Relaxed point defects in BiTaO4 (P-1)

Each is one defect in a periodic cell, named by the atoms that it adds and removes. Nearby atoms may have rearranged, and its site needn't be the most stable one. Unless it was free, the lattice is the bulk crystal's, which may come from another functional.

One interstitial S atom (Bi12O48STa12), loosely relaxed in r2SCAN:
73
Lattice="-5.6038 -1.6918 7.6245 -6.0509 7.6861 -0.0129 -5.1166 -5.9762 -7.5901" pbc="T T T"
O -9.082 -0.859 -7.187
O -5.467 -5.072 -6.522
Ta -6.902 -3.743 -6.083
O -8.543 -2.952 -5.384
Ta -9.545 -1.256 -5.25
O -10.781 0.347 -5.149
O -8.006 -0.144 -4.878
Bi -10.09 2.35 -4.644
O -6.39 -4.186 -4.137
O -4.326 -1.772 -3.421
O -9.748 -1.49 -3.358
Bi -6.663 -0.642 -2.979
Bi -12.244 -0.651 -2.944
O -8.708 1.899 -2.788
O -8.256 -5.77 -2.737
O -11.575 1.374 -2.53
O -6.002 1.355 -2.479
O -10.414 -3.74 -2.377
Ta -6.718 -4.679 -2.304
Ta -7.176 3.005 -2.341
O -8.222 4.658 -2.081
O -7.698 -2.996 -1.985
O -4.975 -3.881 -1.626
O -5.456 3.812 -1.646
Ta -9.395 -2.165 -1.465
Ta -3.907 -2.326 -1.448
O -13.809 -0.584 -1.346
O -8.215 -0.481 -1.299
O -2.705 -0.547 -1.316
O -5.333 -1 -1.093
O -10.844 -0.902 -1.047
Bi -4.226 1.078 -0.854
Bi -9.704 1.172 -0.865
Bi -9.242 -6.638 -0.798
S -10.641 -4.046 -0.648
O -7.184 -5.201 -0.376
O -7.669 2.53 -0.397
O -9.615 5.172 0.424
O -8.981 -2.303 0.528
Bi -12.603 -1.092 0.879
Bi -7.045 -1.115 0.924
Bi -7.506 6.556 0.905
O -11.483 0.937 1.108
O -5.909 0.957 1.104
O -8.549 0.513 1.281
O -14.106 0.537 1.359
O -2.923 0.483 1.482
Ta -12.883 2.32 1.499
Ta -7.3 2.294 1.502
O -11.233 -3.944 1.553
O -11.777 3.834 1.668
O -6.16 3.779 1.783
O -8.538 -4.631 2.106
O -9.067 2.987 2.052
Ta -9.551 -2.954 2.378
Ta -10.058 4.667 2.37
O -10.819 -1.396 2.53
O -5.189 -1.409 2.62
O -8.498 5.726 2.797
O -8.058 -1.861 2.891
Bi -10.072 0.655 2.916
Bi -4.55 0.623 3.061
O -7.104 1.579 3.382
O -12.461 1.762 3.441
O -10.344 4.162 4.208
Bi -6.706 -2.378 4.722
O -8.809 0.154 4.891
O -6.041 -0.354 5.195
Ta -7.3 1.228 5.279
O -8.203 2.924 5.55
Ta -9.944 3.645 6.143
O -11.342 4.976 6.565
O -7.922 0.721 7.29

One interstitial S atom (Bi12O48STa12, charge +2), loosely relaxed in r2SCAN:
73
Lattice="-5.6038 -1.6918 7.6245 -6.0509 7.6861 -0.0129 -5.1166 -5.9762 -7.5901" pbc="T T T"
O -9.058 -0.814 -7.231
O -5.416 -5.037 -6.556
Ta -6.803 -3.645 -6.221
O -8.503 -2.949 -5.505
Ta -9.518 -1.257 -5.383
O -10.791 0.305 -5.139
O -8.052 -0.147 -4.819
Bi -10.032 2.313 -4.646
O -6.341 -4.241 -4.274
O -9.931 -1.75 -3.473
O -4.419 -1.689 -3.324
Bi -12.392 -0.591 -3.011
Bi -6.75 -0.59 -2.892
O -8.224 -5.744 -2.717
O -8.714 1.85 -2.694
Ta -6.684 -4.646 -2.497
O -11.616 1.368 -2.424
O -5.993 1.403 -2.443
O -7.783 -3.01 -2.243
Ta -7.251 2.991 -2.164
O -8.28 4.668 -2.063
O -10.632 -3.812 -1.686
Ta -9.542 -2.277 -1.713
O -5.053 -3.805 -1.639
O -5.507 3.876 -1.635
Ta -3.926 -2.304 -1.368
O -13.886 -0.519 -1.362
O -8.304 -0.574 -1.266
O -2.73 -0.541 -1.334
O -10.816 -1.006 -0.955
O -5.32 -0.915 -0.97
Bi -9.391 -6.613 -0.876
Bi -4.142 1.134 -0.9
Bi -9.816 1.082 -0.813
O -7.244 -4.94 -0.371
O -7.73 2.556 -0.319
S -7.383 -3.513 0.349
O -8.905 -3.066 0.274
O -9.578 5.133 0.46
Bi -12.553 -1.097 0.869
Bi -6.926 -0.827 0.905
Bi -7.456 6.58 0.901
O -11.584 0.919 1.079
O -5.805 1.072 1.055
O -2.894 0.561 1.278
O -14.084 0.548 1.359
O -8.527 0.686 1.446
O -11.303 -3.811 1.606
Ta -7.259 2.414 1.576
O -6.122 3.898 1.576
Ta -12.939 2.237 1.771
O -11.438 3.491 1.802
O -8.723 -4.844 2.35
O -10.709 -1.358 2.421
O -5.231 -1.357 2.432
O -8.778 3.233 2.371
Ta -10.071 4.705 2.387
Ta -9.652 -3.08 2.506
O -8.07 -2.058 2.674
Bi -4.398 0.646 2.92
O -8.568 5.966 2.858
Bi -10.09 0.652 3.007
O -6.731 1.735 3.404
O -12.53 1.75 3.547
O -10.437 4.349 4.251
Bi -6.76 -2.347 4.718
O -8.667 0.13 4.724
O -5.987 -0.352 5.162
Ta -7.191 1.304 5.221
O -8.304 2.913 5.418
Ta -9.967 3.682 6.092
O -11.389 5.047 6.571
O -7.688 0.854 7.145

One interstitial S atom (Bi12O48STa12, charge +4), loosely relaxed in r2SCAN:
73
Lattice="-5.6038 -1.6918 7.6245 -6.0509 7.6861 -0.0129 -5.1166 -5.9762 -7.5901" pbc="T T T"
O -9.172 -0.705 -7.111
O -5.498 -5.015 -6.48
Ta -6.932 -3.607 -6.12
O -8.614 -2.844 -5.515
Ta -9.823 -1.319 -5.326
O -10.919 0.371 -5.04
O -8.223 -0.111 -4.653
S -7.752 1.33 -4.495
Bi -10.584 2.537 -4.494
O -6.58 -4.266 -4.158
O -4.271 -1.755 -3.432
O -10.039 -1.742 -3.438
O -8.484 1.847 -3.23
Bi -12.286 -0.555 -3.064
Bi -6.51 -0.833 -2.782
O -8.306 -5.809 -2.69
O -11.573 1.451 -2.567
O -5.923 1.374 -2.46
Ta -6.799 -4.717 -2.178
Ta -6.881 3.123 -2.218
O -7.7 -2.957 -2.093
O -8.182 4.575 -2.113
O -10.554 -3.845 -1.668
O -5.025 -3.814 -1.73
O -5.346 3.94 -1.566
Ta -3.821 -2.379 -1.467
Ta -9.435 -2.318 -1.515
O -2.676 -0.554 -1.392
O -8.274 -0.528 -1.396
O -13.796 -0.419 -1.177
O -5.264 -1.005 -1.03
O -10.838 -0.906 -1.045
Bi -9.471 -6.446 -0.888
Bi -4.084 1.105 -0.882
Bi -9.644 1.078 -0.746
O -7.641 2.462 -0.498
O -7.195 -5.172 -0.323
O -9.121 -2.583 0.359
O -9.548 5.127 0.387
Bi -12.261 -1.196 0.535
Bi -7.538 6.609 0.822
Bi -6.968 -1.172 0.908
O -11.527 0.889 0.987
O -5.955 0.901 1.124
O -8.569 0.514 1.207
O -2.977 0.552 1.309
Ta -7.352 2.243 1.47
Ta -12.804 2.366 1.575
O -6.294 3.849 1.579
O -11.776 3.899 1.64
O -11.291 -3.901 1.709
O -14.011 0.375 1.918
O -9.092 2.962 2.012
O -8.499 -4.705 2.096
Ta -9.56 -3.037 2.327
O -10.735 -1.43 2.341
Ta -10.022 4.664 2.36
O -5.206 -1.394 2.514
O -8.535 5.83 2.73
O -8.075 -1.85 2.776
Bi -10.065 0.545 2.975
Bi -4.507 0.618 2.953
O -6.984 1.812 3.398
O -12.225 1.875 3.48
O -10.228 4.255 4.22
Bi -6.71 -2.3 4.62
O -8.717 0.261 4.855
O -6.012 -0.281 5.121
Ta -7.217 1.397 5.277
O -8.118 3.087 5.669
Ta -9.847 3.883 6.214
O -11.327 5.155 6.489
O -7.696 0.849 7.208

One interstitial S atom (Bi12O48STa12, charge -1, atomic moments summing to 0.8 μB), loosely relaxed in r2SCAN:
73
Lattice="-5.6038 -1.6918 7.6245 -6.0509 7.6861 -0.0129 -5.1166 -5.9762 -7.5901" pbc="T T T"
O -9.082 -0.932 -7.271
O -5.423 -5.14 -6.504
Ta -6.83 -3.783 -6.125
O -8.564 -3.054 -5.573
Ta -9.561 -1.358 -5.301
O -10.71 0.282 -5.126
O -8.011 -0.291 -4.926
Bi -10.028 2.286 -4.636
O -6.392 -4.231 -4.185
O -9.872 -1.78 -3.449
O -4.422 -1.703 -3.442
Bi -12.265 -0.641 -2.92
Bi -6.726 -0.499 -2.931
O -8.222 -5.828 -2.802
O -8.655 1.716 -2.822
O -11.544 1.434 -2.459
O -5.955 1.478 -2.399
Ta -6.726 -4.675 -2.34
Ta -7.203 3.061 -2.348
O -8.492 4.526 -2.312
O -7.762 -2.995 -2.133
O -12.871 -2.652 -1.859
O -10.567 -3.839 -1.676
O -5.114 -3.77 -1.593
O -5.867 4.204 -1.613
Ta -9.47 -2.317 -1.495
Ta -3.941 -2.295 -1.476
O -13.874 -0.512 -1.346
O -8.231 -0.537 -1.273
O -2.566 -0.712 -1.181
O -10.809 -0.884 -1.121
O -5.284 -0.867 -1.09
Bi -9.337 -6.591 -0.88
Bi -9.734 1.13 -0.921
Bi -4.195 1.104 -0.825
O -7.252 -5.114 -0.406
O -7.701 2.535 -0.42
O -9.143 -2.552 0.386
O -9.63 5.076 0.378
Bi -12.631 -1.133 0.807
Bi -7.457 6.501 0.844
Bi -7.093 -1.141 0.855
O -11.565 0.943 0.977
O -5.93 0.904 1.065
O -8.514 0.494 1.332
O -2.903 0.433 1.399
O -14.103 0.484 1.363
Ta -12.967 2.306 1.448
Ta -7.305 2.277 1.453
O -11.342 -3.915 1.619
O -6.176 3.783 1.619
O -11.793 3.764 1.702
O -9.062 2.943 2.018
O -8.641 -4.701 2.078
Ta -9.709 -3.036 2.326
Ta -10.053 4.653 2.303
O -10.814 -1.357 2.393
O -5.19 -1.428 2.523
O -8.04 -2.056 2.706
O -8.507 5.696 2.715
Bi -10.204 0.785 2.822
Bi -4.517 0.579 3.026
O -12.533 1.697 3.39
O -6.943 1.797 3.444
O -10.231 4.154 4.17
S -8.613 -0.564 4.395
Bi -6.562 -2.407 4.794
O -5.888 -0.309 5.105
Ta -7.243 1.425 5.31
O -9.263 1.608 5.367
Ta -9.783 3.531 6.044
O -11.236 5.047 6.516
O -7.575 0.683 7.177

One interstitial S atom (Bi12O48STa12, charge +1, atomic moments summing to 0.8 μB), loosely relaxed in r2SCAN:
73
Lattice="-5.6038 -1.6918 7.6245 -6.0509 7.6861 -0.0129 -5.1166 -5.9762 -7.5901" pbc="T T T"
O -9.086 -0.854 -7.18
O -5.468 -5.08 -6.528
Ta -6.9 -3.752 -6.086
O -8.533 -2.944 -5.399
Ta -9.549 -1.259 -5.246
O -10.794 0.34 -5.134
O -8.021 -0.127 -4.866
Bi -10.09 2.348 -4.656
O -6.387 -4.181 -4.154
O -4.336 -1.768 -3.424
O -9.758 -1.52 -3.353
Bi -12.227 -0.652 -2.962
Bi -6.649 -0.63 -3
O -8.723 1.909 -2.781
O -8.255 -5.781 -2.74
O -11.569 1.37 -2.527
O -6.011 1.364 -2.477
Ta -7.186 3.008 -2.352
Ta -6.709 -4.684 -2.308
O -10.455 -3.741 -2.258
O -8.225 4.667 -2.087
O -7.712 -3.01 -2.006
O -4.981 -3.877 -1.632
O -5.473 3.826 -1.646
Ta -3.907 -2.324 -1.44
Ta -9.352 -2.117 -1.44
O -13.806 -0.577 -1.35
O -2.707 -0.55 -1.314
O -8.212 -0.466 -1.311
O -5.33 -0.989 -1.085
O -10.853 -0.923 -1.032
Bi -9.714 1.188 -0.873
Bi -9.213 -6.686 -0.806
Bi -4.254 1.059 -0.831
S -10.602 -4.065 -0.602
O -7.18 -5.186 -0.388
O -7.675 2.536 -0.4
O -9.617 5.165 0.426
O -8.946 -2.286 0.537
Bi -12.618 -1.089 0.879
Bi -7.495 6.548 0.904
Bi -7.016 -1.107 0.957
O -11.5 0.943 1.098
O -5.89 0.971 1.111
O -14.132 0.542 1.311
O -8.535 0.519 1.294
O -11.217 -3.935 1.488
O -2.928 0.488 1.471
Ta -12.889 2.339 1.49
Ta -7.307 2.305 1.488
O -11.784 3.848 1.679
O -6.165 3.783 1.786
O -8.552 -4.629 2.091
O -9.064 2.992 2.053
Ta -9.535 -2.941 2.393
Ta -10.052 4.672 2.377
O -10.823 -1.399 2.521
O -5.174 -1.391 2.626
O -8.494 5.732 2.796
O -8.04 -1.87 2.91
Bi -10.099 0.666 2.883
Bi -4.536 0.636 3.053
O -7.097 1.586 3.393
O -12.487 1.756 3.426
O -10.325 4.155 4.213
Bi -6.702 -2.407 4.742
O -8.858 0.115 4.861
O -6.057 -0.355 5.201
Ta -7.363 1.146 5.237
O -8.178 2.899 5.598
Ta -9.923 3.619 6.141
O -11.307 4.999 6.573
O -7.904 0.721 7.268

One interstitial S atom (Bi12O48STa12, charge +3, atomic moments summing to 0.8 μB), loosely relaxed in r2SCAN:
73
Lattice="-5.6038 -1.6918 7.6245 -6.0509 7.6861 -0.0129 -5.1166 -5.9762 -7.5901" pbc="T T T"
O -9.056 -0.801 -7.244
O -5.418 -5.04 -6.557
Ta -6.797 -3.645 -6.218
O -8.51 -2.942 -5.531
Ta -9.527 -1.255 -5.419
O -10.765 0.337 -5.128
O -8.05 -0.179 -4.823
Bi -10.012 2.31 -4.649
O -6.365 -4.233 -4.26
O -9.959 -1.784 -3.519
O -4.355 -1.736 -3.335
Bi -12.404 -0.594 -2.996
Bi -6.734 -0.604 -2.9
O -8.216 -5.753 -2.697
O -8.706 1.855 -2.721
Ta -6.668 -4.671 -2.503
O -11.608 1.368 -2.424
O -5.991 1.375 -2.408
O -7.79 -3.031 -2.184
Ta -7.239 2.969 -2.12
O -8.268 4.639 -2.074
Ta -9.587 -2.243 -1.763
O -10.635 -3.814 -1.692
O -5.079 -3.808 -1.605
O -5.504 3.856 -1.605
Ta -3.912 -2.323 -1.368
O -13.897 -0.527 -1.366
O -8.333 -0.579 -1.325
O -2.702 -0.567 -1.29
O -10.858 -1.004 -0.996
O -5.296 -0.93 -0.988
Bi -9.402 -6.616 -0.88
Bi -4.144 1.104 -0.869
Bi -9.791 1.079 -0.829
O -7.324 -4.877 -0.281
O -7.742 2.526 -0.309
S -7.46 -3.388 0.142
O -8.947 -2.987 0.23
O -9.586 5.116 0.463
Bi -12.56 -1.129 0.875
Bi -7.453 6.589 0.883
Bi -6.894 -0.809 0.954
O -11.526 0.916 1.054
O -5.808 1.102 1.08
O -2.892 0.563 1.301
O -14.044 0.523 1.394
O -8.498 0.658 1.449
O -11.251 -3.847 1.618
Ta -7.29 2.427 1.606
O -6.178 3.933 1.594
Ta -12.82 2.149 1.835
O -11.632 3.648 1.784
O -8.539 -4.735 2.252
O -8.903 3.174 2.308
O -10.731 -1.392 2.449
Ta -10.083 4.736 2.383
Ta -9.614 -3.076 2.507
O -5.224 -1.304 2.453
O -8.082 -1.976 2.664
Bi -4.391 0.7 2.94
O -8.589 5.928 2.859
Bi -10.016 0.577 3.051
O -6.775 1.753 3.413
O -12.424 1.687 3.572
O -10.468 4.326 4.237
Bi -6.774 -2.331 4.716
O -8.635 0.076 4.753
O -5.972 -0.346 5.168
Ta -7.187 1.305 5.247
O -8.32 2.905 5.409
Ta -9.985 3.679 6.068
O -11.405 5.04 6.569
O -7.686 0.869 7.155

One interstitial P atom (Bi12O48PTa12, charge -3), loosely relaxed in r2SCAN:
73
Lattice="-5.6038 -1.6918 7.6245 -6.0509 7.6861 -0.0129 -5.1166 -5.9762 -7.5901" pbc="T T T"
O -9.195 -0.739 -7.216
O -5.538 -5.07 -6.516
Ta -6.937 -3.582 -6.059
O -7.419 -1.675 -5.461
Ta -9.515 -1.443 -5.332
O -10.949 0.304 -5.084
Bi -10.108 2.403 -4.679
P -8.289 0.603 -4.519
O -6.63 -4.097 -4.163
O -9.795 -1.866 -3.47
O -4.182 -1.708 -3.388
Bi -12.269 -0.516 -3.04
Bi -6.662 -0.623 -2.927
O -8.294 -5.617 -2.693
O -11.602 1.498 -2.537
O -8.838 2.309 -2.513
O -5.982 1.426 -2.372
Ta -6.74 -4.579 -2.298
Ta -7.136 3.119 -2.281
O -7.728 -2.893 -1.956
O -8.065 4.858 -2.017
O -5.024 -3.672 -1.695
O -10.629 -3.72 -1.581
O -5.435 3.957 -1.626
Ta -9.487 -2.216 -1.471
O -13.932 -0.395 -1.476
Ta -3.835 -2.222 -1.439
O -2.691 -0.405 -1.376
O -8.256 -0.409 -1.326
O -10.796 -0.791 -1.196
O -5.175 -0.875 -0.945
Bi -9.326 -6.485 -0.815
Bi -9.732 1.191 -0.8
Bi -4.176 1.19 -0.804
O -7.109 -5.064 -0.386
O -7.574 2.59 -0.328
O -9.141 -2.433 0.434
O -9.519 5.097 0.404
Bi -7.066 -1.096 0.905
Bi -7.392 6.589 0.897
Bi -12.533 -1.407 1.001
O -11.478 0.832 1.124
O -5.967 0.895 1.132
O -14.279 0.849 1.158
O -2.892 0.503 1.329
O -8.548 0.559 1.317
Ta -12.816 2.229 1.452
Ta -7.302 2.336 1.539
O -10.824 -4.249 1.6
O -11.63 3.73 1.566
O -6.234 3.874 1.702
O -3.876 2.635 1.845
O -9.007 3.003 2.182
O -8.172 -4.439 2.335
Ta -10.079 4.685 2.316
Ta -9.515 -3.084 2.359
O -5.247 -1.431 2.424
O -10.805 -1.5 2.538
O -8.1 -1.692 2.817
O -8.602 5.859 2.811
Bi -4.484 0.643 2.903
Bi -10.102 0.538 2.965
O -12.391 1.701 3.462
O -6.846 1.8 3.466
O -10.442 4.24 4.168
Bi -6.763 -2.281 4.652
O -8.775 0.336 4.916
O -6.074 -0.255 5.13
Ta -7.206 1.371 5.314
O -8.222 3.077 5.523
Ta -9.936 3.815 6.092
O -11.365 5.155 6.529
O -7.687 0.949 7.252

One interstitial P atom (Bi12O48PTa12, charge -1), loosely relaxed in r2SCAN:
73
Lattice="-5.6038 -1.6918 7.6245 -6.0509 7.6861 -0.0129 -5.1166 -5.9762 -7.5901" pbc="T T T"
O -9.111 -0.759 -7.203
O -5.468 -5.087 -6.515
Ta -6.866 -3.752 -6.091
O -8.607 -2.978 -5.594
Ta -9.571 -1.285 -5.276
O -5.869 -2.218 -5.129
O -10.739 0.353 -5.042
O -8.012 -0.233 -4.843
Bi -10.089 2.389 -4.65
O -6.56 -4.49 -4.204
O -9.903 -1.802 -3.439
O -4.119 -1.536 -3.341
Bi -6.576 -0.63 -3.052
Bi -12.279 -0.638 -2.951
O -8.73 1.972 -2.805
O -8.31 -5.797 -2.671
O -5.987 1.42 -2.582
O -11.587 1.361 -2.416
Ta -7.163 3.016 -2.363
Ta -6.75 -4.716 -2.32
O -7.739 -3.006 -2.185
O -8.174 4.702 -2.084
O -5.013 -3.78 -1.765
O -5.459 3.872 -1.659
Ta -3.88 -2.281 -1.504
Ta -9.373 -2.203 -1.502
O -8.269 -0.471 -1.471
O -10.681 -3.693 -1.441
O -13.867 -0.511 -1.365
O -2.616 -0.511 -1.265
O -5.263 -0.952 -1.059
O -10.834 -0.891 -1.049
Bi -9.732 1.143 -0.899
Bi -4.114 1.114 -0.864
Bi -9.304 -6.572 -0.819
O -7.217 -5.098 -0.374
O -7.617 2.541 -0.416
O -8.84 -2.401 0.346
O -9.56 5.164 0.399
P -11.259 -3.584 0.685
Bi -12.567 -1.142 0.851
Bi -6.987 -1.077 0.9
Bi -7.532 6.546 0.862
O -5.834 1.034 1.111
O -11.42 1.076 1.051
O -2.985 0.497 1.274
O -8.471 0.581 1.326
O -14.142 0.659 1.406
Ta -12.865 2.318 1.481
Ta -7.267 2.345 1.473
O -6.203 3.907 1.64
O -11.778 3.896 1.662
O -8.991 3.063 2.105
O -8.515 -4.569 2.171
Ta -9.529 -2.96 2.323
Ta -10.069 4.698 2.329
O -10.774 -1.298 2.47
O -5.191 -1.333 2.509
O -8.02 -1.799 2.75
O -8.539 5.827 2.802
Bi -10.08 0.701 2.933
Bi -4.499 0.668 2.974
O -12.44 1.814 3.422
O -6.834 1.789 3.439
O -10.392 4.241 4.178
Bi -6.734 -2.314 4.68
O -8.714 0.186 4.757
O -5.963 -0.28 5.118
Ta -7.235 1.275 5.277
O -8.25 2.96 5.516
Ta -9.962 3.702 6.119
O -11.363 5.068 6.517
O -7.797 0.628 7.105

One interstitial P atom (Bi12O48PTa12, charge +1), loosely relaxed in r2SCAN:
73
Lattice="-5.6038 -1.6918 7.6245 -6.0509 7.6861 -0.0129 -5.1166 -5.9762 -7.5901" pbc="T T T"
O -9.067 -0.815 -7.221
O -5.421 -5.037 -6.54
Ta -6.81 -3.645 -6.211
O -8.509 -2.951 -5.499
Ta -9.532 -1.266 -5.354
O -10.802 0.3 -5.123
O -8.057 -0.144 -4.81
Bi -10.052 2.325 -4.632
O -6.376 -4.251 -4.26
O -9.921 -1.752 -3.452
O -4.402 -1.663 -3.333
Bi -12.391 -0.59 -3.033
Bi -6.761 -0.602 -2.903
O -8.242 -5.743 -2.698
O -8.723 1.868 -2.694
Ta -6.697 -4.659 -2.464
O -11.626 1.364 -2.438
O -6.009 1.392 -2.444
O -7.779 -2.998 -2.212
Ta -7.248 2.991 -2.194
O -8.268 4.682 -2.052
O -10.639 -3.82 -1.699
O -5.029 -3.801 -1.675
Ta -9.545 -2.293 -1.663
O -5.496 3.87 -1.64
Ta -3.916 -2.299 -1.38
O -13.873 -0.519 -1.353
O -8.305 -0.566 -1.275
O -2.726 -0.534 -1.34
O -5.312 -0.909 -0.964
Bi -9.371 -6.611 -0.861
O -10.817 -1.006 -0.943
Bi -4.154 1.144 -0.899
Bi -9.799 1.081 -0.784
O -7.224 -4.919 -0.386
O -7.724 2.565 -0.327
O -8.942 -3.03 0.293
P -7.376 -3.494 0.402
O -9.569 5.127 0.452
Bi -12.561 -1.096 0.862
Bi -6.901 -0.888 0.872
Bi -7.463 6.573 0.913
O -5.745 1.125 1.048
O -11.59 0.895 1.059
O -14.117 0.544 1.337
O -2.899 0.558 1.255
O -8.582 0.746 1.414
Ta -7.231 2.387 1.55
O -11.324 -3.808 1.63
O -6.114 3.903 1.573
Ta -12.97 2.237 1.743
O -11.363 3.408 1.81
O -8.771 -4.868 2.363
O -10.709 -1.353 2.416
O -5.226 -1.392 2.394
O -8.693 3.286 2.409
Ta -10.058 4.659 2.378
Ta -9.64 -3.069 2.48
O -8.061 -2.042 2.672
Bi -4.399 0.613 2.897
O -8.579 6.007 2.861
Bi -10.121 0.678 2.971
O -6.73 1.696 3.392
O -12.544 1.775 3.554
O -10.421 4.358 4.256
Bi -6.749 -2.361 4.726
O -8.686 0.146 4.714
O -6 -0.364 5.165
Ta -7.2 1.288 5.209
O -8.298 2.911 5.426
Ta -9.961 3.676 6.103
O -11.382 5.043 6.572
O -7.684 0.854 7.149

One interstitial P atom (Bi12O48PTa12, charge +3), loosely relaxed in r2SCAN:
73
Lattice="-5.6038 -1.6918 7.6245 -6.0509 7.6861 -0.0129 -5.1166 -5.9762 -7.5901" pbc="T T T"
O -9.186 -0.78 -7.177
O -5.441 -5.131 -6.497
Ta -6.884 -3.816 -6.078
O -8.571 -3.01 -5.519
Ta -9.548 -1.331 -5.209
O -10.828 0.243 -5.056
O -8.035 -0.212 -4.86
Bi -10.085 2.256 -4.673
O -6.379 -4.258 -4.16
O -9.863 -1.759 -3.388
O -4.32 -1.719 -3.448
Bi -12.269 -0.651 -2.982
Bi -6.734 -0.592 -2.944
O -8.284 -5.752 -2.779
O -8.719 1.821 -2.781
O -5.951 1.419 -2.454
O -11.609 1.35 -2.448
Ta -6.72 -4.661 -2.314
Ta -7.286 2.938 -2.262
O -7.703 -2.975 -2.101
O -8.231 4.665 -2.108
O -10.595 -3.802 -1.676
O -5.517 3.911 -1.673
O -5.007 -3.828 -1.646
Ta -3.882 -2.316 -1.517
Ta -9.431 -2.314 -1.423
O -13.898 -0.496 -1.337
O -8.219 -0.548 -1.305
O -2.708 -0.52 -1.337
O -5.319 -0.94 -1.072
O -10.825 -0.956 -1.036
Bi -9.253 -6.49 -0.851
Bi -9.863 1.088 -0.862
Bi -4.16 1.117 -0.844
O -7.261 -5.148 -0.387
O -7.718 2.496 -0.379
O -9.036 -2.732 0.403
O -9.614 5.177 0.379
Bi -6.794 -1.209 0.637
Bi -12.669 -1.07 0.803
Bi -7.487 6.527 0.878
O -11.518 0.922 1.001
O -6.046 0.835 1.057
O -8.651 0.216 1.184
O -14.127 0.516 1.326
O -2.924 0.464 1.416
Ta -12.814 2.238 1.46
Ta -7.292 2.297 1.515
O -11.332 -3.936 1.72
O -6.165 3.736 1.67
O -11.759 3.792 1.651
O -9.075 2.965 2.044
O -10.622 -1.394 2.095
O -8.526 -4.764 2.185
Ta -9.667 -3.292 2.269
Ta -10.07 4.731 2.293
P -9.381 -0.469 2.401
O -5.217 -1.381 2.465
O -8.352 -1.627 2.781
O -8.509 5.746 2.777
Bi -4.555 0.621 3.038
O -7.063 1.684 3.42
O -12.445 1.714 3.459
Bi -10.126 1.625 3.733
O -10.411 4.232 4.145
Bi -6.711 -2.321 4.719
O -8.773 0.266 5.008
O -6.007 -0.296 5.071
Ta -7.174 1.325 5.36
O -8.324 2.948 5.513
Ta -9.997 3.758 6.205
O -11.432 5.092 6.468
O -7.603 0.813 7.256

One interstitial P atom (Bi12O48PTa12, charge +5), loosely relaxed in r2SCAN:
73
Lattice="-5.6038 -1.6918 7.6245 -6.0509 7.6861 -0.0129 -5.1166 -5.9762 -7.5901" pbc="T T T"
O -9.033 -0.895 -7.189
O -5.475 -5.073 -6.53
Ta -6.919 -3.753 -6.199
O -8.601 -3.032 -5.513
Ta -9.538 -1.326 -5.208
O -10.812 0.264 -5.119
O -8.039 -0.183 -4.84
Bi -10.118 2.277 -4.673
O -6.485 -4.249 -4.224
O -4.404 -1.815 -3.457
O -9.85 -1.725 -3.374
Bi -12.267 -0.62 -3.036
Bi -6.797 -0.597 -2.925
O -8.291 -5.764 -2.747
O -8.824 1.809 -2.735
O -11.623 1.372 -2.481
Ta -6.767 -4.621 -2.37
O -6.071 1.378 -2.406
Ta -7.342 2.869 -2.213
O -7.762 -2.965 -2.031
O -8.237 4.648 -2.035
O -5.517 3.877 -1.811
O -5.036 -3.863 -1.651
O -10.656 -3.768 -1.642
Ta -3.906 -2.341 -1.589
Ta -9.474 -2.228 -1.404
O -2.743 -0.552 -1.43
O -13.832 -0.616 -1.332
O -8.281 -0.51 -1.2
O -10.907 -0.899 -1.087
O -5.321 -0.952 -1.042
Bi -9.231 -6.583 -0.85
Bi -9.975 1.152 -0.863
Bi -4.209 1.046 -0.834
O -7.263 -5.135 -0.394
O -7.753 2.469 -0.33
O -9.631 5.176 0.357
O -9.222 -2.549 0.469
Bi -6.806 -1.14 0.637
Bi -7.453 6.57 0.817
Bi -12.638 -1.044 0.852
O -5.94 0.88 0.951
O -11.55 0.928 1.101
O -2.985 0.517 1.202
O -14.16 0.501 1.285
Ta -12.897 2.253 1.428
Ta -7.233 2.336 1.546
O -6.131 3.805 1.595
O -11.44 -3.823 1.662
O -8.478 0.328 1.809
O -11.651 3.646 1.752
O -8.642 -4.733 2.078
O -8.918 3.102 2.129
Ta -10.019 4.838 2.199
Ta -9.743 -3.254 2.257
O -5.248 -1.392 2.437
O -10.349 -1.177 2.699
O -8.076 -1.919 2.841
O -8.554 5.918 2.776
P -8.929 -0.624 2.94
Bi -4.466 0.62 2.964
O -6.697 1.76 3.411
O -12.646 1.759 3.491
Bi -10.41 1.955 3.55
O -10.393 4.129 4.11
O -8.752 0.053 4.317
Bi -6.635 -2.497 4.755
O -6.063 -0.384 5.103
Ta -7.042 1.298 5.271
O -8.442 2.7 5.323
Ta -9.912 3.652 6.226
O -11.352 4.99 6.537
O -7.708 0.779 7.112
